Relaxed structures from a DFT study of these cases:
- a Ge dangling bond (backed by two Ge and one O) with added H near the interface of HfO2 on Ge(001)
- a Ge dangling bond (backed by two Ge and one O) near the interface of HfO2 on Ge(001)

They can include metastable forms and reference structures, such as a clean host or a free molecule. Learned potentials proposed many of the starting structures, and made any amorphous part.

A periodic cell (Ge88H5Hf37O86, charge +1), relaxed in HSE06:
216
Lattice="11.3521 0 0 0 11.3521 0 -0.0988 -0.4446 27.7928" pbc="T T T"
Ge 0.337 2.43 0.478
Ge 8.11 5.519 0.548
Ge 5.824 7.957 0.504
Ge 11.064 8.765 0.454
Ge 2.637 0.034 0.62
Ge 3.257 5 0.625
Ge 5.079 3.238 0.654
Ge 8.76 11.281 0.698
Ge 9.793 7.013 1.681
Ge 7.058 9.776 1.72
Ge 4.181 1.371 1.929
Ge 1.434 4.08 1.937
Ge 4.163 6.892 1.926
Ge 1.279 9.886 1.978
Ge 10.067 1.396 2.069
Ge 6.897 4.086 2.052
Ge 11.266 5.596 3.149
Ge 8.461 8.406 3.247
Ge 5.648 11.222 3.185
Ge 2.747 8.396 3.262
Ge 2.759 2.67 3.435
Ge 8.476 2.744 3.353
Ge 5.611 5.618 3.441
Ge 11.331 11.253 3.505
Ge 7.062 1.242 4.678
Ge 9.893 4.224 4.707
Ge 1.331 6.964 4.657
Ge 4.233 9.82 4.655
Ge 4.177 4.159 4.762
Ge 7.068 7.043 4.768
Ge 9.844 9.793 4.757
Ge 1.383 1.319 4.889
Ge 5.697 2.762 6.064
Ge 2.749 5.582 6.123
Ge 11.298 8.37 6.118
Ge 11.289 2.795 6.184
Ge 8.492 5.621 6.166
Ge 5.621 8.439 6.154
Ge 2.81 11.165 6.16
Ge 8.463 11.248 6.154
Ge 4.044 1.539 7.369
Ge 4.184 6.987 7.529
Ge 9.876 1.328 7.561
Ge 1.344 4.235 7.594
Ge 7.069 4.159 7.552
Ge 9.917 7.005 7.612
Ge 1.361 9.772 7.561
Ge 7.109 9.801 7.57
H 5.08 0.823 8.449
Ge 11.307 -0.122 8.938
Ge 5.622 5.58 8.935
Ge 2.765 2.832 9.005
Ge 8.505 2.773 8.98
Ge 11.317 5.615 9.045
Ge 2.769 8.358 8.973
Ge 8.537 8.445 9.029
Ge 5.92 11.023 9.295
Ge 1.376 1.298 10.313
Ge 7.062 6.995 10.327
Ge 4.245 4.204 10.436
Ge 9.942 4.153 10.434
Ge 4.176 9.735 10.406
Ge 7.211 1.374 10.508
Ge 1.366 7.021 10.494
Ge 9.969 9.864 10.495
Ge 2.794 -0.101 11.704
Ge 8.52 5.659 11.747
Ge 0.025 2.673 11.805
Ge 5.675 2.748 11.819
Ge 5.635 8.338 11.783
Ge 8.661 0.012 11.944
Ge 2.75 5.561 11.882
Ge 0.02 8.465 11.993
Ge 4.148 1.329 13.1
Ge 7.255 4.099 13.127
Ge 7.062 9.908 13.051
Ge 1.322 4.126 13.28
Ge 4.19 6.957 13.268
Ge 9.897 6.998 13.341
Ge 1.501 9.963 13.339
Ge 10.103 1.363 13.476
Ge 5.898 5.648 14.339
Ge 5.532 -0.15 14.399
Ge 10.814 5.084 14.518
Ge 8.196 8.365 14.521
Ge 2.692 2.574 14.604
Ge 9.094 3.31 14.577
Ge 3.212 8.764 14.608
O 6.792 7.216 14.702
Ge 0.398 0.165 14.954
O 4.438 10.01 15.204
H 6.324 0.579 15.49
O 1.619 1.409 15.552
O 3.915 3.132 15.659
H 11.271 5.313 15.949
O 5.895 5.259 16.056
O 3.088 5.644 16.16
O 2.658 8.44 16.2
O 8.025 8.832 16.213
O 8.649 3.072 16.252
O 11.056 10.778 16.355
O 8.517 5.973 16.687
Hf 6.68 7.16 16.881
O 0.185 7.773 16.895
O 5.004 8.024 17.249
Hf 4.125 4.382 17.299
Hf 1.976 6.793 17.35
O 4.368 0.695 17.418
O 2.238 10.629 17.398
O 5.865 3.052 17.47
Hf 7.566 4.232 17.523
Hf 4.198 9.826 17.5
O 8.244 0.55 17.55
O 2.381 3.231 17.833
O 6.195 10.387 17.789
Hf 2.465 1.195 17.921
O 0.367 5.584 17.917
Hf 0.525 9.556 17.889
Hf 6.286 1.154 18.024
Hf 9.962 6.801 18.095
Hf 8.245 9.908 18.131
O 6.018 5.635 18.39
O 9.962 8.847 18.367
O 0.469 1.273 18.641
O 7.701 7.781 18.551
Hf 9.73 1.561 18.674
O 2.997 5.561 18.718
O 2.005 8.242 18.809
O 10.469 3.527 18.92
O 8.001 2.726 18.998
O 8.492 5.283 19.016
Hf 1.026 4.082 19.11
O 9.734 -0.302 19.418
O 4.057 9.866 19.544
O 0.914 10.254 19.816
O 5.748 0.887 19.91
O 2.856 1.061 19.89
O 4.286 3.649 19.914
Hf 6.915 6.503 19.955
O 10.344 6.695 20.041
O 7.542 10.115 20.052
Hf 9.118 3.989 20.491
O 5.966 8.151 20.596
Hf 0.84 0.79 20.718
Hf 3.46 5.378 20.717
Hf 2.427 9.082 20.676
O 9.986 1.855 20.787
O 1.188 2.815 20.781
O 1.378 5.312 20.756
Hf 5.653 10.233 20.752
Hf 4.435 2.036 20.98
Hf 9.149 10.345 21.231
O 3.347 7.306 21.263
O 7.931 5.479 21.36
O 5.412 5.753 21.447
O 10.512 4.535 21.827
Hf 10.847 6.737 21.925
O 0.828 8.346 22.02
O 9.35 8.508 21.978
O 1.924 10.854 22.042
O 8.077 3.109 22.109
O 4.085 9.526 22.071
O 10.797 -0.187 22.187
O 5.332 0.318 22.346
Hf 5.069 7.703 22.389
O 8.179 0.238 22.468
O 3.167 1.761 22.525
Hf 1.028 3.986 22.473
O 3.062 4.409 22.482
O 5.345 3.13 22.599
Hf 6.749 4.555 22.738
Hf 9.518 1.847 22.822
O 6.692 9.282 22.776
O 0.213 2.139 23.259
Hf 3.523 -0.111 23.362
O 0.794 5.853 23.416
O 6.688 6.735 23.396
Hf 0.564 9.838 23.363
O 9.503 6.463 23.488
Hf 8.282 8.156 23.762
Hf 6.647 -0.24 23.93
Hf 3.777 3.243 23.977
O 4.521 7.492 24.34
O 2.362 9.778 24.29
O 10.296 9.052 24.411
O 9.425 3.363 24.461
O 1.76 3.703 24.564
O 9.341 0.917 24.68
O 7.252 4.631 24.698
O 4.887 10.452 24.714
O 2.949 1.399 24.925
O 6.767 1.555 24.938
O 4.72 4.747 24.897
O 0.281 -0.144 25.028
O 7.948 9.881 24.971
Hf 0.979 1.774 25.116
Hf 9.233 5.355 25.119
Hf 5.968 6.284 25.308
Hf 1.393 5.719 25.375
O 8.028 7.004 25.541
Hf 3.572 8.823 25.601
Hf 9.757 10.561 25.616
Hf 8.336 2.3 25.792
O 2.118 7.49 25.805
O 10.946 5.678 26.081
O 11.056 2.368 26.645
O 5.173 7.808 26.672
O 2.469 4.84 26.88
H 0.307 7.949 26.945
H 5.474 2.382 27.049
O 8.544 4.101 26.971
O 8.537 0.517 27.052
O 3.312 9.927 27.266
O 1.462 0.814 27.637
O 9.868 9.707 27.616
O 6.629 6.042 27.656

A periodic cell (Ge88H5Hf37O86, net moment 1 μB), relaxed in HSE06:
216
Lattice="11.3521 0 0 0 11.3521 0 -0.0988 -0.4446 27.7928" pbc="T T T"
Ge 11.083 8.826 0.412
Ge 0.473 2.466 0.468
Ge 8.192 5.518 0.516
Ge 5.906 7.931 0.471
Ge 2.736 0.05 0.591
Ge 8.773 0.003 0.642
Ge 5.145 3.255 0.675
Ge 3.342 5.035 0.68
Ge 9.85 7.038 1.658
Ge 7.121 9.76 1.656
Ge 1.33 9.917 1.938
Ge 4.251 1.386 1.951
Ge 10.174 1.414 1.992
Ge 1.516 4.099 1.976
Ge 4.259 6.913 1.966
Ge 6.969 4.108 2.054
Ge 5.698 11.144 3.116
Ge 11.313 5.621 3.152
Ge 8.511 8.424 3.233
Ge 8.599 2.754 3.276
Ge 2.791 8.426 3.254
Ge 2.829 2.686 3.479
Ge 5.676 5.607 3.49
Ge 0.037 11.276 3.488
Ge 7.363 1.004 4.412
Ge 9.932 4.238 4.713
Ge 1.353 7.01 4.664
Ge 9.915 9.794 4.747
Ge 4.254 9.854 4.676
Ge 4.168 4.228 4.835
Ge 7.112 7.078 4.776
Ge 1.425 1.331 4.906
H 6.331 2.013 5.33
Ge 2.74 5.648 6.147
Ge -0.013 8.394 6.131
Ge 11.324 2.812 6.192
Ge 8.517 5.645 6.172
Ge 5.646 8.465 6.159
Ge 2.878 11.247 6.213
Ge 8.539 11.201 6.158
Ge 5.461 2.962 6.404
Ge 9.88 1.364 7.567
Ge 1.395 4.224 7.614
Ge 7.091 4.259 7.635
Ge 4.192 7.039 7.56
Ge 9.93 7.037 7.619
Ge 1.394 9.819 7.564
Ge 7.063 9.879 7.59
Ge 4.214 1.337 7.694
Ge 5.683 -0.073 9.045
Ge 11.313 -0.09 8.954
Ge 2.791 2.788 9.043
Ge 8.492 2.797 9.012
Ge -0.019 5.619 9.037
Ge 5.617 5.646 8.999
Ge 2.778 8.42 9.015
Ge 8.509 8.491 9.015
Ge 1.352 1.332 10.37
Ge 7.099 1.369 10.435
Ge 9.946 4.182 10.443
Ge 7.048 7.068 10.366
Ge 4.21 9.846 10.391
Ge 4.216 4.226 10.458
Ge 1.353 7.042 10.491
Ge 9.937 9.892 10.486
Ge 8.512 5.693 11.742
Ge 2.776 -0.071 11.756
Ge -0.007 2.693 11.844
Ge 5.657 2.771 11.825
Ge 5.609 8.417 11.79
Ge 8.568 0.036 11.89
Ge 2.724 5.583 11.898
Ge -0.015 8.475 11.976
Ge 7.263 4.109 13.109
Ge 7.037 9.934 13.09
Ge 4.135 1.379 13.168
Ge 4.182 6.989 13.249
Ge 1.302 4.149 13.32
Ge 1.463 9.935 13.343
Ge 10.019 1.352 13.439
Ge 9.876 7.011 13.351
Ge 5.891 5.648 14.301
Ge 5.481 -0.159 14.442
Ge 10.78 5.099 14.543
Ge 8.175 8.37 14.545
Ge 9.076 3.302 14.588
Ge 3.167 8.741 14.635
Ge 2.595 2.547 14.687
O 6.764 7.221 14.695
Ge 0.25 0.084 14.913
O 4.358 10.014 15.221
O 1.46 1.342 15.518
H 6.291 0.508 15.569
O 5.848 5.195 16.005
H 11.226 5.347 15.971
O 3.513 2.843 16.119
O 2.578 8.449 16.231
O 7.986 8.807 16.25
O 8.63 3.023 16.272
O 10.881 10.77 16.332
O 2.984 5.623 16.361
O 8.449 5.931 16.676
Hf 6.566 7.108 16.852
O 0.003 7.891 17.012
O 4.954 8.077 17.164
O 4.303 0.535 17.337
Hf 1.809 6.891 17.425
O 8.069 0.489 17.508
O 5.75 3.018 17.508
Hf 7.456 4.174 17.471
O 2.062 10.64 17.527
Hf 3.95 4.385 17.55
Hf 4.003 9.806 17.551
Hf 2.396 1.297 17.719
O 0.235 5.627 17.917
Hf 6.188 1.094 17.96
Hf 0.232 9.691 18.042
O 2.174 3.318 18.105
Hf 9.809 6.698 18.181
Hf 8.155 9.809 18.161
O 6.086 10.28 18.198
O 5.817 5.619 18.353
Hf 9.71 1.534 18.541
O 7.572 7.705 18.523
O 0.47 1.199 18.577
O 9.834 8.604 18.798
O 2.773 5.661 18.892
O 1.842 8.313 18.892
O 9.839 10.879 18.873
O 8.012 2.71 18.971
O 10.43 3.464 18.97
O 8.296 5.25 18.968
Hf 0.878 4.257 19.29
O 3.933 9.868 19.564
O 2.859 1.114 19.748
O 5.726 0.965 19.855
O 4.223 3.757 19.854
Hf 6.758 6.432 19.927
O 0.6 10.212 20.049
O 7.726 10.176 20.134
O 10.216 6.125 20.177
Hf 9.044 4.028 20.468
O 5.951 8.156 20.517
O 10.052 1.368 20.615
Hf 5.72 10.233 20.561
Hf 0.979 0.845 20.661
Hf 2.405 9.093 20.744
O 1.235 2.867 20.82
Hf 3.387 5.431 20.843
Hf 4.407 2.085 20.881
O 1.231 5.436 21.009
Hf 9.543 10.409 20.985
O 7.819 5.427 21.332
O 3.335 7.352 21.335
O 5.349 5.779 21.466
O 10.444 3.917 21.912
Hf 10.976 6.743 21.931
O 9.536 8.581 21.905
O 4.173 9.544 22.025
O 2.015 10.831 21.989
O 8.058 3.021 22.057
O 0.891 8.32 22.126
O 5.432 0.307 22.217
O 10.912 -0.131 22.354
O 8.368 0.146 22.369
Hf 5.158 7.757 22.399
O 3.216 1.736 22.466
O 5.339 3.131 22.471
O 3.036 4.375 22.513
Hf 1.01 3.894 22.616
Hf 9.668 1.853 22.744
O 6.752 9.207 22.735
Hf 6.755 4.492 22.768
Hf 3.653 -0.136 23.286
O 0.356 2.058 23.384
O 9.542 6.441 23.355
O 6.767 6.691 23.368
Hf 0.607 9.876 23.443
O 0.645 5.723 23.52
Hf 8.387 8.201 23.644
Hf 6.801 -0.203 23.735
Hf 3.862 3.194 23.949
O 4.604 7.485 24.326
O 2.443 9.862 24.301
O 9.555 3.401 24.427
O 10.339 9.064 24.429
O 9.304 0.984 24.618
O 5.003 10.42 24.615
O 6.728 1.611 24.745
O 1.886 3.693 24.653
O 7.397 4.538 24.726
O 4.913 4.718 24.72
O 3.124 1.397 24.9
O 7.985 9.886 24.886
O 0.302 -0.142 25.125
Hf 9.377 5.378 25.056
Hf 1.152 1.719 25.217
Hf 6.09 6.295 25.276
Hf 1.456 5.723 25.442
O 8.126 6.995 25.456
Hf 8.259 2.435 25.626
Hf 3.684 8.862 25.556
Hf 9.726 10.631 25.578
O 2.188 7.518 25.687
O 11.005 5.735 26.152
O 11.255 2.482 26.649
O 5.234 7.779 26.643
O 2.608 4.955 26.922
H 0.319 8.015 26.9
O 8.517 0.573 26.983
O 8.64 4.098 26.956
H 5.519 2.412 27.056
O 3.421 9.931 27.249
O 1.627 0.876 27.572
O 6.704 6.021 27.596
O 9.874 9.756 27.571

A periodic cell (Ge88H5Hf37O86, charge -1), relaxed in HSE06:
216
Lattice="11.3521 0 0 0 11.3521 0 -0.0988 -0.4446 27.7928" pbc="T T T"
Ge 11.08 8.806 0.441
Ge 0.381 2.46 0.485
Ge 8.156 5.516 0.524
Ge 5.885 7.96 0.484
Ge 2.689 0.079 0.576
Ge 8.814 -0.003 0.682
Ge 5.14 3.288 0.677
Ge 3.311 5.03 0.686
Ge 9.826 7.029 1.675
Ge 7.113 9.803 1.68
Ge 4.221 1.404 1.913
Ge 4.226 6.919 1.949
Ge 1.318 9.924 1.939
Ge 1.474 4.096 1.969
Ge 10.086 1.479 2.088
Ge 6.985 4.079 2.078
Ge 5.641 11.185 3.126
Ge 11.27 5.595 3.173
Ge 2.761 8.414 3.249
Ge 8.495 8.433 3.244
Ge 5.676 5.624 3.443
Ge 0.029 -0.054 3.47
Ge 8.364 2.581 3.491
Ge 2.808 2.687 3.462
Ge 4.219 9.833 4.646
Ge 9.862 4.182 4.661
Ge 1.347 6.977 4.655
Ge 9.916 9.819 4.737
Ge 4.222 4.193 4.793
Ge 7.103 7.068 4.776
Ge 1.42 1.33 4.907
Ge 6.742 0.945 5.022
H 5.761 0.03 5.981
Ge 2.777 5.618 6.127
Ge 8.54 5.637 6.15
Ge -0.01 8.398 6.122
Ge 5.654 8.478 6.145
Ge 5.651 2.806 6.183
Ge 11.312 2.828 6.166
Ge 2.883 11.24 6.198
Ge 8.559 11.215 6.197
Ge 4.213 7.031 7.538
Ge 4.285 1.349 7.606
Ge 9.922 1.358 7.576
Ge 1.411 4.211 7.593
Ge 7.101 4.212 7.558
Ge 9.941 7.029 7.607
Ge 1.405 9.817 7.553
Ge 7.103 9.85 7.599
Ge -0.013 -0.102 8.959
Ge 5.701 -0.081 9.009
Ge 2.832 2.767 8.99
Ge 8.504 2.791 8.989
Ge 0.003 5.609 9.016
Ge 5.632 5.602 8.952
Ge 2.796 8.41 8.996
Ge 8.523 8.455 9.022
Ge 1.398 1.323 10.346
Ge 7.066 7.013 10.341
Ge 7.112 1.358 10.413
Ge 4.227 4.211 10.432
Ge 9.966 4.168 10.422
Ge 4.233 9.84 10.368
Ge 1.37 7.035 10.475
Ge 9.953 9.876 10.477
Ge 2.804 -0.082 11.748
Ge 8.535 5.67 11.735
Ge 0.024 2.679 11.82
Ge 5.672 2.761 11.805
Ge 5.63 8.39 11.754
Ge 8.584 0.028 11.872
Ge 2.745 5.574 11.878
Ge 0.005 8.468 11.967
Ge 7.278 4.093 13.098
Ge 7.054 9.915 13.06
Ge 4.159 1.371 13.163
Ge 4.202 6.981 13.232
Ge 1.324 4.138 13.302
Ge 9.894 7.003 13.339
Ge 1.481 9.931 13.337
Ge 10.041 1.342 13.421
Ge 5.915 5.643 14.288
Ge 5.509 -0.173 14.425
Ge 10.8 5.087 14.523
Ge 8.193 8.369 14.533
Ge 9.093 3.293 14.572
Ge 3.189 8.737 14.622
Ge 2.614 2.538 14.681
O 6.781 7.219 14.687
Ge 0.265 0.081 14.91
O 4.38 10.01 15.215
O 1.473 1.34 15.519
H 6.323 0.481 15.558
O 5.879 5.194 15.998
H 11.245 5.334 15.951
O 3.518 2.841 16.123
O 2.606 8.445 16.223
O 7.992 8.815 16.239
O 8.64 3.029 16.26
O 10.896 10.772 16.338
O 3.014 5.62 16.361
O 8.471 5.941 16.668
Hf 6.584 7.114 16.839
O 0.039 7.885 16.994
O 4.973 8.078 17.167
O 4.322 0.547 17.341
Hf 1.835 6.891 17.418
O 8.095 0.493 17.515
O 5.763 3.022 17.506
Hf 7.47 4.179 17.458
Hf 4.026 9.812 17.537
O 2.083 10.645 17.512
Hf 3.969 4.383 17.553
Hf 2.416 1.299 17.722
O 0.259 5.624 17.909
Hf 6.208 1.1 17.969
Hf 0.256 9.688 18.033
O 2.198 3.32 18.117
Hf 9.833 6.692 18.161
Hf 8.172 9.813 18.158
O 6.101 10.291 18.18
O 5.828 5.621 18.345
O 7.578 7.716 18.518
O 0.481 1.209 18.578
Hf 9.725 1.535 18.554
O 9.848 8.605 18.741
O 2.794 5.66 18.894
O 1.865 8.31 18.881
O 9.85 10.88 18.914
O 8.021 2.716 18.962
O 10.442 3.472 18.97
O 8.307 5.257 18.954
Hf 0.894 4.259 19.289
O 3.948 9.876 19.553
O 2.874 1.125 19.758
O 5.735 0.971 19.862
O 4.242 3.76 19.882
Hf 6.764 6.448 19.916
O 0.663 10.224 20.019
O 7.718 10.185 20.13
O 10.23 6.136 20.165
Hf 9.055 4.045 20.458
O 5.953 8.169 20.513
O 10.048 1.394 20.628
Hf 5.719 10.247 20.57
Hf 0.988 0.847 20.664
Hf 2.418 9.107 20.731
O 1.232 2.872 20.826
Hf 4.42 2.09 20.913
Hf 3.392 5.436 20.85
O 1.239 5.437 21.003
Hf 9.508 10.448 21.018
O 7.839 5.46 21.316
O 3.341 7.36 21.331
O 5.358 5.788 21.462
O 10.442 3.944 21.923
Hf 10.978 6.742 21.931
O 9.526 8.606 21.902
O 8.05 3.047 22.03
O 4.178 9.567 22.018
O 2.02 10.842 21.989
O 0.889 8.324 22.101
O 5.422 0.338 22.229
O 10.925 -0.128 22.342
O 8.358 0.187 22.384
Hf 5.155 7.775 22.394
O 3.202 1.757 22.479
O 5.335 3.15 22.526
O 3.035 4.398 22.535
Hf 1.01 3.899 22.621
Hf 6.765 4.522 22.745
O 6.748 9.242 22.724
Hf 9.653 1.886 22.764
Hf 3.642 -0.114 23.297
O 0.337 2.073 23.4
O 9.538 6.449 23.355
O 6.756 6.734 23.352
Hf 0.613 9.872 23.429
O 0.658 5.737 23.505
Hf 8.378 8.207 23.639
Hf 6.784 -0.199 23.759
Hf 3.842 3.226 23.987
O 4.594 7.504 24.318
O 2.452 9.846 24.273
O 9.493 3.398 24.425
O 10.353 9.05 24.421
O 9.388 0.963 24.631
O 5.001 10.45 24.622
O 1.854 3.697 24.667
O 7.343 4.627 24.684
O 6.811 1.591 24.803
O 4.839 4.745 24.815
O 3.096 1.407 24.911
O 8.001 9.899 24.877
O 0.333 -0.168 25.122
Hf 9.322 5.386 25.064
Hf 1.118 1.715 25.243
Hf 6.069 6.317 25.277
Hf 1.433 5.727 25.447
O 8.115 7.032 25.45
Hf 3.662 8.861 25.566
Hf 9.757 10.597 25.592
Hf 8.352 2.35 25.712
O 2.179 7.52 25.693
O 10.973 5.729 26.129
O 11.131 2.432 26.648
O 5.229 7.821 26.647
O 8.599 4.123 26.93
O 2.533 4.953 26.942
H 0.308 7.987 26.927
O 8.561 0.553 27
H 5.493 2.447 27.05
O 3.362 9.968 27.214
O 1.555 0.896 27.557
O 6.697 6.062 27.592
O 9.886 9.743 27.582

A periodic cell (Ge88H5Hf37O86, charge -1), relaxed in HSE06:
216
Lattice="11.3521 0 0 0 11.3521 0 -0.0988 -0.4446 27.7928" pbc="T T T"
Ge 11.079 8.844 0.44
Ge 0.41 2.486 0.492
Ge 8.18 5.542 0.516
Ge 5.855 7.933 0.503
Ge 2.665 0.049 0.602
Ge 8.759 0.007 0.652
Ge 5.132 3.254 0.66
Ge 3.341 5.043 0.674
Ge 9.843 7.054 1.671
Ge 7.096 9.796 1.678
Ge 4.215 1.385 1.919
Ge 10.106 1.432 2.042
Ge 1.503 4.117 1.971
Ge 6.958 4.12 2.036
Ge 4.174 6.942 1.983
Ge 1.336 9.873 1.976
Ge 5.739 11.278 3.134
Ge 11.334 5.661 3.168
Ge 8.491 8.435 3.242
Ge 8.542 2.794 3.349
Ge 5.644 5.618 3.441
Ge 2.952 8.601 3.383
Ge 2.812 2.684 3.464
Ge 0.017 11.269 3.468
Ge 1.435 7.056 4.606
Ge 7.122 1.298 4.665
Ge 9.951 4.27 4.708
Ge 4.236 4.157 4.81
Ge 7.106 7.037 4.762
Ge 9.889 9.817 4.752
Ge 1.389 1.334 4.891
Ge 4.605 10.209 5.033
H 5.541 11.166 5.994
Ge 5.691 2.706 6.128
Ge 2.766 5.605 6.108
Ge -0.014 8.372 6.103
Ge 8.478 11.247 6.145
Ge 11.307 2.812 6.184
Ge 8.522 5.629 6.168
Ge 5.701 8.384 6.217
Ge 2.787 -0.074 6.269
Ge 7.082 4.162 7.542
Ge 4.278 1.343 7.612
Ge 9.885 1.336 7.565
Ge 1.413 4.208 7.595
Ge 4.192 6.985 7.556
Ge 9.94 7.024 7.609
Ge 1.357 9.79 7.573
Ge 7.104 9.844 7.607
Ge 5.687 -0.096 9.012
Ge 11.313 -0.109 8.966
Ge 2.857 2.792 8.996
Ge 8.499 2.78 8.993
Ge -0.002 5.601 9.018
Ge 5.63 5.571 8.952
Ge 2.787 8.399 8.998
Ge 8.554 8.48 9.028
Ge 1.404 1.323 10.324
Ge 7.071 7.015 10.315
Ge 7.103 1.346 10.413
Ge 9.962 4.16 10.423
Ge 4.224 9.826 10.373
Ge 4.232 4.213 10.461
Ge 1.364 7.027 10.479
Ge 9.958 9.877 10.51
Ge 2.794 -0.089 11.743
Ge 8.529 5.668 11.728
Ge 5.628 8.373 11.748
Ge 0.027 2.671 11.813
Ge 5.671 2.748 11.816
Ge 8.572 0.023 11.883
Ge 2.738 5.573 11.89
Ge 0.007 8.458 11.981
Ge 7.277 4.089 13.099
Ge 7.045 9.902 13.062
Ge 4.151 1.358 13.164
Ge 4.199 6.976 13.238
Ge 1.317 4.13 13.304
Ge 9.888 6.995 13.341
Ge 1.482 9.924 13.341
Ge 10.038 1.339 13.419
Ge 5.908 5.633 14.292
Ge 5.5 -0.186 14.427
Ge 10.796 5.08 14.526
Ge 8.185 8.357 14.536
Ge 9.091 3.288 14.577
Ge 3.186 8.73 14.629
Ge 2.608 2.53 14.681
O 6.774 7.209 14.693
Ge 0.259 0.073 14.908
O 4.375 10 15.226
O 1.468 1.331 15.52
H 6.316 0.474 15.555
O 5.867 5.185 16.002
H 11.243 5.333 15.954
O 3.509 2.833 16.125
O 2.594 8.44 16.227
O 7.986 8.804 16.242
O 8.638 3.02 16.265
O 10.89 10.763 16.334
O 3.001 5.615 16.363
O 8.46 5.93 16.675
Hf 6.574 7.105 16.845
O 0.025 7.881 17.002
O 4.961 8.067 17.174
O 4.312 0.536 17.338
Hf 1.823 6.886 17.423
O 8.081 0.486 17.51
O 5.756 3.014 17.506
Hf 7.463 4.171 17.462
Hf 4.014 9.802 17.544
O 2.073 10.638 17.52
Hf 3.959 4.377 17.554
Hf 2.406 1.294 17.716
O 0.247 5.621 17.917
Hf 6.197 1.09 17.964
Hf 0.243 9.684 18.035
O 2.185 3.314 18.115
Hf 9.82 6.688 18.171
Hf 8.162 9.805 18.157
O 6.092 10.28 18.184
O 5.821 5.613 18.35
Hf 9.715 1.531 18.546
O 7.572 7.705 18.522
O 0.473 1.203 18.575
O 9.838 8.6 18.758
O 2.784 5.656 18.895
O 1.854 8.307 18.888
O 9.842 10.876 18.895
O 8.013 2.708 18.966
O 10.432 3.466 18.972
O 8.298 5.248 18.962
Hf 0.883 4.252 19.291
O 3.94 9.868 19.56
O 2.865 1.117 19.752
O 5.728 0.962 19.858
O 4.231 3.754 19.871
Hf 6.757 6.436 19.923
O 0.632 10.214 20.031
O 7.718 10.178 20.129
O 10.217 6.134 20.173
Hf 9.042 4.03 20.466
O 5.948 8.158 20.517
O 10.042 1.38 20.619
Hf 5.717 10.236 20.571
Hf 0.981 0.842 20.658
Hf 2.409 9.099 20.739
O 1.229 2.864 20.828
Hf 3.386 5.431 20.848
Hf 4.413 2.082 20.9
O 1.23 5.433 21.004
Hf 9.517 10.436 21.005
O 7.823 5.44 21.326
O 3.333 7.353 21.337
O 5.349 5.782 21.468
O 10.438 3.923 21.917
Hf 10.975 6.745 21.932
O 9.528 8.6 21.902
O 8.047 3.033 22.047
O 4.171 9.554 22.024
O 2.015 10.838 21.988
O 0.886 8.324 22.116
O 5.42 0.323 22.221
O 10.918 -0.122 22.346
O 8.358 0.169 22.376
Hf 5.152 7.764 22.401
O 3.206 1.747 22.476
O 5.332 3.14 22.5
O 3.03 4.384 22.525
Hf 1.005 3.894 22.623
O 6.744 9.229 22.725
Hf 9.658 1.875 22.759
Hf 6.752 4.509 22.765
Hf 3.642 -0.123 23.297
O 0.339 2.07 23.405
O 9.537 6.45 23.354
O 6.759 6.715 23.361
Hf 0.605 9.879 23.438
O 0.647 5.728 23.51
Hf 8.378 8.208 23.64
Hf 6.786 -0.196 23.749
Hf 3.848 3.211 23.971
O 4.605 7.506 24.328
O 2.442 9.856 24.287
O 9.517 3.405 24.424
O 10.338 9.066 24.423
O 9.335 0.981 24.626
O 4.999 10.442 24.62
O 1.867 3.696 24.66
O 7.366 4.586 24.711
O 6.759 1.612 24.765
O 4.878 4.74 24.754
O 3.104 1.405 24.91
O 7.986 9.897 24.88
O 0.31 -0.149 25.124
Hf 9.346 5.386 25.063
Hf 1.128 1.722 25.246
Hf 6.078 6.317 25.286
Hf 1.443 5.726 25.446
O 8.119 7.022 25.448
Hf 3.664 8.866 25.573
Hf 9.734 10.622 25.588
Hf 8.291 2.402 25.669
O 2.182 7.519 25.682
O 10.986 5.735 26.138
O 11.178 2.463 26.656
O 5.215 7.803 26.659
O 8.621 4.129 26.937
O 2.575 4.947 26.92
H 0.285 8.017 26.916
O 8.516 0.581 26.984
H 5.513 2.409 27.042
O 3.351 9.967 27.219
O 1.561 0.894 27.585
O 6.707 6.067 27.591
O 9.863 9.773 27.572
